Relaxed structures from a DFT study of N at the coincidence interface of Cu(111) with N-terminated TiN(111)

They can include metastable forms and reference structures, such as a clean host or a free molecule. Learned potentials proposed many of the starting structures, and made any amorphous part.

A slab (Cu84N37Ti27), relaxed in r2SCAN with the first 30 atoms held:
148
Lattice="7.5849 4.3791 0 -7.5849 4.3791 0 0 0 34.14" pbc="T T F"
Ti -0.851 1.46 12.562
Ti -3.37 2.925 12.562
Ti 1.687 2.925 12.562
Ti -5.908 4.39 12.562
Ti -0.851 4.39 12.562
Ti 4.206 4.39 12.562
Ti -3.38 5.839 12.562
Ti 1.677 5.839 12.562
Ti -0.842 7.304 12.562
N -5.062 2.925 13.506
N -0.005 2.925 13.506
N 5.052 2.925 13.506
N -0.005 0.006 13.638
N -2.534 1.465 13.649
N 2.523 1.465 13.649
N -2.534 4.385 13.638
N 2.523 4.385 13.638
N -0.005 5.844 13.649
Cu -1.256 0.756 15.253
Cu -2.558 2.927 15.253
Cu 2.499 2.927 15.253
Cu -6.316 5.093 15.253
Cu -3.784 5.134 15.253
Cu -1.259 5.093 15.253
Cu 1.273 5.135 15.253
Cu 3.798 5.093 15.253
Cu -0.029 7.306 15.253
Cu -5.062 2.925 15.401
Cu -0.005 2.925 15.401
Cu 5.052 2.925 15.401
N 2.517 1.47 4.193
N 2.516 1.475 5.285
N 0.035 0.052 6.517
N -2.534 1.466 6.456
N 0.034 2.881 6.518
N 4.992 2.914 6.517
N -5.043 2.983 6.518
N 2.542 4.328 6.517
N -2.594 4.398 6.517
N -0.006 5.845 6.5
Ti -1.691 2.926 7.281
Ti 0.841 4.38 7.317
Ti 5.894 4.385 7.281
Ti -1.698 5.845 7.316
Ti 3.366 5.845 7.281
Ti 0.841 7.311 7.316
Ti 0.716 1.466 7.531
Ti 3.426 3.031 7.531
Ti -4.158 4.28 7.532
N -0.849 1.465 8.779
N -3.375 2.926 8.78
N 1.687 2.914 8.814
N -5.899 4.396 8.815
N -0.849 4.386 8.829
N 4.208 4.386 8.779
N -3.389 5.844 8.815
N 1.679 5.844 8.829
N -0.847 7.304 8.829
Ti -2.533 1.465 9.963
Ti 2.523 1.465 10.031
Ti 0.01 2.944 10.015
Ti -2.524 4.409 10.014
Ti 2.497 4.38 10.014
Ti -0.005 5.844 9.984
Ti -2.524 7.28 10.014
Ti 2.498 7.307 10.015
Ti 0.011 8.743 10.014
N 0.835 1.465 11.237
N -1.696 2.914 11.23
N 3.368 2.927 11.237
N -4.218 4.381 11.237
N 0.833 4.391 11.247
N 5.888 4.394 11.23
N -1.682 5.845 11.247
N 3.378 5.844 11.23
N 0.834 7.296 11.247
Cu -0.005 0.006 17.307
Cu -2.533 4.386 17.307
Cu 2.523 4.386 17.307
Cu -1.282 2.197 17.353
Cu 1.265 2.186 17.353
Cu 3.775 2.197 17.353
Cu -5.054 4.396 17.353
Cu 0.002 4.397 17.353
Cu 5.059 4.397 17.353
Cu -1.263 6.564 17.354
Cu 1.247 6.576 17.354
Cu 3.794 6.564 17.353
Cu -2.533 1.467 19.422
Cu -0.006 1.462 19.408
Cu 2.523 1.467 19.422
Cu -6.329 3.66 19.408
Cu -3.793 3.658 19.407
Cu -1.272 3.659 19.407
Cu 1.264 3.658 19.408
Cu 3.784 3.66 19.407
Cu 6.32 3.658 19.408
Cu -2.535 5.841 19.408
Cu -0.005 5.846 19.423
Cu 2.522 5.841 19.408
Cu -1.267 0.738 21.479
Cu 1.26 0.738 21.479
Cu -5.059 2.929 21.47
Cu -2.531 2.929 21.479
Cu -0.003 2.928 21.47
Cu 2.525 2.929 21.479
Cu 5.054 2.928 21.47
Cu -3.795 5.117 21.479
Cu -1.268 5.117 21.48
Cu 1.262 5.118 21.479
Cu 3.788 5.117 21.48
Cu -0.003 7.308 21.479
Cu -0.003 0.009 23.543
Cu -3.796 2.199 23.542
Cu -1.266 2.199 23.542
Cu 1.26 2.199 23.542
Cu 3.79 2.199 23.542
Cu -5.06 4.388 23.542
Cu -2.532 4.388 23.543
Cu -0.003 4.388 23.542
Cu 2.525 4.388 23.543
Cu 5.053 4.388 23.542
Cu -1.268 6.578 23.542
Cu 1.262 6.579 23.542
Cu -2.529 1.471 25.601
Cu 0 1.471 25.602
Cu 2.528 1.471 25.601
Cu -6.321 3.66 25.602
Cu -3.793 3.66 25.602
Cu -1.264 3.661 25.602
Cu 1.264 3.661 25.602
Cu 3.792 3.66 25.602
Cu 6.32 3.66 25.602
Cu -2.529 5.85 25.602
Cu 0 5.85 25.601
Cu 2.528 5.85 25.602
Cu -1.266 0.74 27.643
Cu 1.262 0.74 27.643
Cu -5.059 2.93 27.643
Cu -2.53 2.93 27.643
Cu -0.002 2.93 27.643
Cu 2.526 2.93 27.643
Cu 5.055 2.93 27.643
Cu -3.795 5.119 27.643
Cu -1.266 5.119 27.643
Cu 1.262 5.119 27.643
Cu 3.79 5.119 27.643
Cu -0.002 7.309 27.643

A slab (Cu84N37Ti27), relaxed in r2SCAN with the first 30 atoms held:
148
Lattice="7.5849 4.3791 0 -7.5849 4.3791 0 0 0 34.14" pbc="T T F"
Ti -0.851 1.46 12.562
Ti -3.37 2.925 12.562
Ti 1.687 2.925 12.562
Ti -5.908 4.39 12.562
Ti -0.851 4.39 12.562
Ti 4.206 4.39 12.562
Ti -3.38 5.839 12.562
Ti 1.677 5.839 12.562
Ti -0.842 7.304 12.562
N -5.062 2.925 13.506
N -0.005 2.925 13.506
N 5.052 2.925 13.506
N -0.005 0.006 13.638
N -2.534 1.465 13.649
N 2.523 1.465 13.649
N -2.534 4.385 13.638
N 2.523 4.385 13.638
N -0.005 5.844 13.649
Cu -1.256 0.756 15.253
Cu -2.558 2.927 15.253
Cu 2.499 2.927 15.253
Cu -6.316 5.093 15.253
Cu -3.784 5.134 15.253
Cu -1.259 5.093 15.253
Cu 1.273 5.135 15.253
Cu 3.798 5.093 15.253
Cu -0.029 7.306 15.253
Cu -5.062 2.925 15.401
Cu -0.005 2.925 15.401
Cu 5.052 2.925 15.401
N -0.005 0.006 6.501
N -2.533 1.465 6.501
N 2.523 1.465 6.501
N -5.062 2.925 6.501
N -0.005 2.925 6.501
N 5.051 2.925 6.501
N -2.534 4.385 6.501
N 2.523 4.385 6.501
N -0.005 5.845 6.501
Ti 0.837 1.466 7.308
Ti -1.691 2.925 7.309
Ti 3.366 2.925 7.308
Ti -4.219 4.385 7.309
Ti 0.838 4.385 7.308
Ti 5.894 4.385 7.308
Ti -1.691 5.845 7.308
Ti 3.366 5.845 7.309
Ti 0.838 7.304 7.308
N -0.848 1.465 8.845
N -3.375 2.925 8.846
N 1.681 2.925 8.845
N -5.905 4.385 8.845
N -0.848 4.385 8.846
N 4.208 4.385 8.845
N -3.377 5.844 8.846
N 1.68 5.844 8.845
N -0.847 7.304 8.846
Ti -0.005 0.005 9.991
Ti -2.533 1.465 9.992
Ti 2.523 1.465 9.992
Ti -5.061 2.924 9.993
Ti -0.005 2.925 9.993
Ti 5.051 2.924 9.993
Ti -2.533 4.384 9.991
Ti 2.524 4.384 9.991
Ti -0.005 5.844 9.992
N 0.838 1.465 11.236
N -1.691 2.924 11.236
N 3.366 2.925 11.236
N -4.219 4.384 11.236
N 0.837 4.384 11.236
N 5.894 4.384 11.236
N -1.69 5.844 11.236
N 3.366 5.844 11.236
N 0.838 7.304 11.236
Cu -0.005 0.005 17.308
Cu -2.533 4.384 17.309
Cu 2.523 4.385 17.309
Cu -1.282 2.197 17.354
Cu 1.265 2.185 17.355
Cu 3.775 2.196 17.352
Cu -5.054 4.395 17.354
Cu 0.003 4.396 17.351
Cu 5.058 4.395 17.354
Cu -1.264 6.562 17.354
Cu 1.247 6.574 17.355
Cu 3.793 6.564 17.351
Cu -2.533 1.466 19.422
Cu -0.006 1.461 19.407
Cu 2.523 1.466 19.422
Cu -6.328 3.658 19.407
Cu -3.792 3.655 19.409
Cu -1.269 3.659 19.409
Cu 1.263 3.658 19.409
Cu 3.784 3.656 19.409
Cu 6.32 3.656 19.406
Cu -2.536 5.84 19.41
Cu -0.005 5.845 19.422
Cu 2.525 5.842 19.41
Cu -1.263 0.737 21.477
Cu 1.261 0.736 21.478
Cu -5.057 2.927 21.473
Cu -2.525 2.927 21.479
Cu 0 2.928 21.473
Cu 2.523 2.926 21.48
Cu 5.055 2.927 21.473
Cu -3.796 5.114 21.48
Cu -1.268 5.12 21.481
Cu 1.265 5.12 21.48
Cu 3.794 5.113 21.481
Cu -0.001 7.309 21.477
Cu -0.002 0.007 23.546
Cu -3.79 2.193 23.538
Cu -1.262 2.192 23.546
Cu 1.258 2.191 23.547
Cu 3.786 2.194 23.539
Cu -5.065 4.386 23.546
Cu -2.531 4.386 23.541
Cu -0.003 4.392 23.538
Cu 2.526 4.385 23.541
Cu 5.061 4.386 23.545
Cu -1.263 6.582 23.545
Cu 1.26 6.581 23.546
Cu -2.521 1.466 25.614
Cu 0 1.458 25.624
Cu 2.522 1.464 25.612
Cu -1.264 3.65 25.587
Cu 1.264 3.648 25.587
Cu -6.329 3.662 25.624
Cu -3.801 3.662 25.587
Cu 3.801 3.662 25.586
Cu 6.33 3.663 25.623
Cu -2.52 5.852 25.586
Cu 0.001 5.855 25.614
Cu 2.521 5.851 25.587
Cu -5.037 2.916 27.629
Cu -2.548 2.946 27.624
Cu 2.549 2.945 27.621
Cu 5.039 2.918 27.626
Cu -0.001 2.95 27.63
Cu -3.767 5.127 27.62
Cu -1.268 5.091 27.623
Cu 1.269 5.091 27.624
Cu 3.768 5.127 27.623
Cu -1.34 0.785 27.742
Cu 1.339 0.781 27.741
Cu 0.003 7.217 27.742
N -0.003 0.007 28.695

A slab (Cu84N37Ti27), relaxed in r2SCAN with the first 30 atoms held:
148
Lattice="7.5849 4.3791 0 -7.5849 4.3791 0 0 0 34.14" pbc="T T F"
Ti -0.851 1.46 12.562
Ti -3.37 2.925 12.562
Ti 1.687 2.925 12.562
Ti -5.908 4.39 12.562
Ti -0.851 4.39 12.562
Ti 4.206 4.39 12.562
Ti -3.38 5.839 12.562
Ti 1.677 5.839 12.562
Ti -0.842 7.304 12.562
N -5.062 2.925 13.506
N -0.005 2.925 13.506
N 5.052 2.925 13.506
N -0.005 0.006 13.638
N -2.534 1.465 13.649
N 2.523 1.465 13.649
N -2.534 4.385 13.638
N 2.523 4.385 13.638
N -0.005 5.844 13.649
Cu -1.256 0.756 15.253
Cu -2.558 2.927 15.253
Cu 2.499 2.927 15.253
Cu -6.316 5.093 15.253
Cu -3.784 5.134 15.253
Cu -1.259 5.093 15.253
Cu 1.273 5.135 15.253
Cu 3.798 5.093 15.253
Cu -0.029 7.306 15.253
Cu -5.062 2.925 15.401
Cu -0.005 2.925 15.401
Cu 5.052 2.925 15.401
N -0.005 0.005 6.502
N -2.533 1.465 6.502
N 2.523 1.465 6.502
N -5.062 2.925 6.502
N -0.005 2.925 6.502
N 5.051 2.925 6.502
N -2.533 4.385 6.501
N 2.523 4.385 6.502
N -0.005 5.844 6.502
Ti 0.838 1.465 7.309
Ti -1.691 2.925 7.309
Ti 3.366 2.925 7.309
Ti -4.219 4.385 7.309
Ti 0.838 4.385 7.309
Ti 5.894 4.385 7.309
Ti -1.691 5.844 7.309
Ti 3.366 5.844 7.309
Ti 0.838 7.304 7.309
N -0.848 1.464 8.846
N -3.375 2.925 8.846
N 1.681 2.925 8.846
N -5.905 4.385 8.846
N -0.848 4.385 8.846
N 4.208 4.385 8.846
N -3.377 5.844 8.846
N 1.68 5.844 8.846
N -0.847 7.304 8.846
Ti -0.005 0.005 9.992
Ti -2.533 1.464 9.992
Ti 2.524 1.464 9.992
Ti -5.061 2.924 9.993
Ti -0.005 2.924 9.993
Ti 5.052 2.924 9.994
Ti -2.533 4.384 9.992
Ti 2.524 4.384 9.992
Ti -0.005 5.844 9.992
N 0.838 1.465 11.237
N -1.69 2.925 11.236
N 3.366 2.925 11.236
N -4.219 4.384 11.236
N 0.838 4.384 11.236
N 5.894 4.384 11.236
N -1.69 5.844 11.236
N 3.366 5.844 11.236
N 0.838 7.304 11.236
Cu -0.003 0.008 17.309
Cu -2.532 4.387 17.305
Cu 2.524 4.388 17.306
Cu -1.282 2.199 17.354
Cu 1.268 2.187 17.353
Cu 3.779 2.2 17.356
Cu -5.052 4.4 17.352
Cu 0.004 4.396 17.356
Cu 5.059 4.4 17.352
Cu -1.262 6.564 17.353
Cu 1.247 6.576 17.354
Cu 3.792 6.568 17.357
Cu -2.533 1.472 19.424
Cu -0.003 1.468 19.405
Cu 2.529 1.473 19.425
Cu -6.324 3.663 19.404
Cu -3.789 3.664 19.409
Cu -1.272 3.663 19.41
Cu 1.269 3.662 19.409
Cu 3.786 3.666 19.41
Cu 6.322 3.662 19.403
Cu -2.53 5.843 19.41
Cu -0.003 5.848 19.424
Cu 2.523 5.844 19.41
Cu -1.262 0.747 21.47
Cu 1.267 0.746 21.472
Cu -5.052 2.934 21.47
Cu -2.527 2.937 21.485
Cu 0.003 2.937 21.47
Cu 2.533 2.937 21.485
Cu 5.059 2.935 21.47
Cu -3.787 5.125 21.485
Cu -1.262 5.123 21.486
Cu 1.268 5.122 21.485
Cu 3.793 5.125 21.486
Cu 0.003 7.313 21.47
Cu 0.003 0.017 23.52
Cu -1.26 2.205 23.543
Cu 1.266 2.205 23.543
Cu 3.799 2.209 23.549
Cu -5.055 4.396 23.543
Cu -2.526 4.396 23.548
Cu 2.531 4.396 23.548
Cu 5.061 4.396 23.543
Cu -1.261 6.587 23.543
Cu 1.266 6.587 23.543
Cu -3.793 2.208 23.551
Cu 0.003 4.392 23.552
Cu -2.556 1.497 25.604
Cu 0 1.499 25.597
Cu 2.563 1.496 25.601
Cu 1.277 3.65 25.608
Cu -6.301 3.655 25.597
Cu -3.8 3.684 25.608
Cu -1.27 3.652 25.608
Cu 3.806 3.684 25.608
Cu 6.306 3.657 25.595
Cu 0.005 5.821 25.604
Cu -2.506 5.857 25.608
Cu 2.514 5.857 25.608
N -0.002 0.015 26.983
Cu -5.031 2.925 27.675
Cu 5.044 2.929 27.674
Cu -2.572 2.978 27.675
Cu 0.003 2.964 27.675
Cu 2.582 2.972 27.673
Cu -1.266 5.073 27.673
Cu 1.279 5.066 27.675
Cu -3.734 5.154 27.673
Cu 3.746 5.151 27.673
Cu -1.453 0.873 27.773
Cu 1.463 0.861 27.766
Cu 0.015 7.089 27.773

A slab (Cu84N37Ti27), relaxed in r2SCAN with the first 30 atoms held:
148
Lattice="7.5849 4.3791 0 -7.5849 4.3791 0 0 0 34.14" pbc="T T F"
Ti -0.851 1.46 12.562
Ti -3.37 2.925 12.562
Ti 1.687 2.925 12.562
Ti -5.908 4.39 12.562
Ti -0.851 4.39 12.562
Ti 4.206 4.39 12.562
Ti -3.38 5.839 12.562
Ti 1.677 5.839 12.562
Ti -0.842 7.304 12.562
N -5.062 2.925 13.506
N -0.005 2.925 13.506
N 5.052 2.925 13.506
N -0.005 0.006 13.638
N -2.534 1.465 13.649
N 2.523 1.465 13.649
N -2.534 4.385 13.638
N 2.523 4.385 13.638
N -0.005 5.844 13.649
Cu -1.256 0.756 15.253
Cu -2.558 2.927 15.253
Cu 2.499 2.927 15.253
Cu -6.316 5.093 15.253
Cu -3.784 5.134 15.253
Cu -1.259 5.093 15.253
Cu 1.273 5.135 15.253
Cu 3.798 5.093 15.253
Cu -0.029 7.306 15.253
Cu -5.062 2.925 15.401
Cu -0.005 2.925 15.401
Cu 5.052 2.925 15.401
N -0.005 0.005 6.501
N -2.534 1.465 6.501
N 2.523 1.465 6.501
N -5.062 2.924 6.501
N -0.005 2.925 6.501
N 5.051 2.925 6.502
N -2.534 4.384 6.501
N 2.523 4.384 6.501
N -0.005 5.844 6.502
Ti 0.837 1.465 7.309
Ti -1.691 2.925 7.309
Ti 3.366 2.925 7.309
Ti -4.219 4.384 7.309
Ti 0.837 4.384 7.309
Ti 5.894 4.384 7.309
Ti -1.691 5.844 7.309
Ti 3.366 5.844 7.309
Ti 0.838 7.304 7.309
N -0.848 1.464 8.846
N -3.375 2.925 8.846
N 1.681 2.925 8.846
N -5.905 4.385 8.846
N -0.848 4.385 8.846
N 4.208 4.385 8.846
N -3.377 5.843 8.846
N 1.68 5.843 8.846
N -0.847 7.304 8.846
Ti -0.005 0.005 9.992
Ti -2.533 1.464 9.992
Ti 2.523 1.464 9.992
Ti -5.061 2.924 9.993
Ti -0.005 2.924 9.994
Ti 5.052 2.924 9.994
Ti -2.533 4.384 9.992
Ti 2.524 4.384 9.992
Ti -0.005 5.844 9.992
N 0.838 1.465 11.236
N -1.69 2.925 11.236
N 3.366 2.924 11.236
N -4.219 4.384 11.236
N 0.838 4.384 11.236
N 5.894 4.384 11.236
N -1.69 5.844 11.236
N 3.366 5.844 11.236
N 0.838 7.304 11.236
Cu -0.005 0.005 17.309
Cu -2.533 4.384 17.307
Cu 2.523 4.384 17.307
Cu -1.282 2.195 17.354
Cu 1.266 2.183 17.352
Cu 3.774 2.195 17.353
Cu -5.054 4.396 17.352
Cu 0.001 4.395 17.353
Cu 5.059 4.394 17.355
Cu -1.264 6.563 17.355
Cu 1.247 6.574 17.354
Cu 3.792 6.561 17.353
Cu -2.533 1.465 19.423
Cu -0.005 1.46 19.406
Cu 2.523 1.464 19.423
Cu -6.328 3.657 19.405
Cu -3.792 3.656 19.406
Cu -1.272 3.657 19.41
Cu 1.265 3.655 19.406
Cu 3.784 3.656 19.406
Cu 6.32 3.655 19.409
Cu -2.535 5.839 19.406
Cu -0.005 5.843 19.423
Cu 2.522 5.839 19.411
Cu -1.263 0.736 21.477
Cu 1.263 0.736 21.48
Cu -5.058 2.929 21.473
Cu -2.53 2.927 21.477
Cu 0.002 2.924 21.473
Cu 2.527 2.925 21.48
Cu 5.054 2.924 21.471
Cu -3.794 5.115 21.48
Cu -1.268 5.116 21.478
Cu 1.264 5.114 21.477
Cu 3.79 5.112 21.478
Cu 0 7.307 21.476
Cu -0.002 0.005 23.541
Cu -3.795 2.197 23.537
Cu -1.264 2.194 23.538
Cu -2.531 4.384 23.541
Cu 0 4.383 23.537
Cu 2.526 4.384 23.542
Cu 5.053 4.384 23.538
Cu -1.268 6.573 23.538
Cu 1.262 6.576 23.538
Cu 1.265 2.193 23.551
Cu 3.789 2.194 23.551
Cu -5.059 4.388 23.551
Cu -2.527 1.465 25.58
Cu 0.007 1.455 25.609
Cu 2.529 1.467 25.629
Cu -1.253 3.649 25.591
Cu 6.31 3.649 25.59
Cu -6.327 3.667 25.609
Cu -3.785 3.664 25.608
Cu 1.276 3.658 25.608
Cu 3.781 3.656 25.608
Cu -2.533 5.835 25.608
Cu 0 5.847 25.58
Cu 2.528 5.858 25.591
Cu -2.497 2.907 27.621
Cu -0.009 2.933 27.634
Cu 5.065 2.931 27.631
Cu -1.233 5.099 27.619
Cu 6.292 5.099 27.618
Cu 1.264 5.152 27.621
Cu 3.794 5.151 27.619
Cu -0.029 7.288 27.618
Cu 2.53 7.293 27.634
Cu 1.179 0.687 27.754
Cu 2.525 3.033 27.753
Cu -3.701 5.059 27.753
N 2.535 1.47 28.677
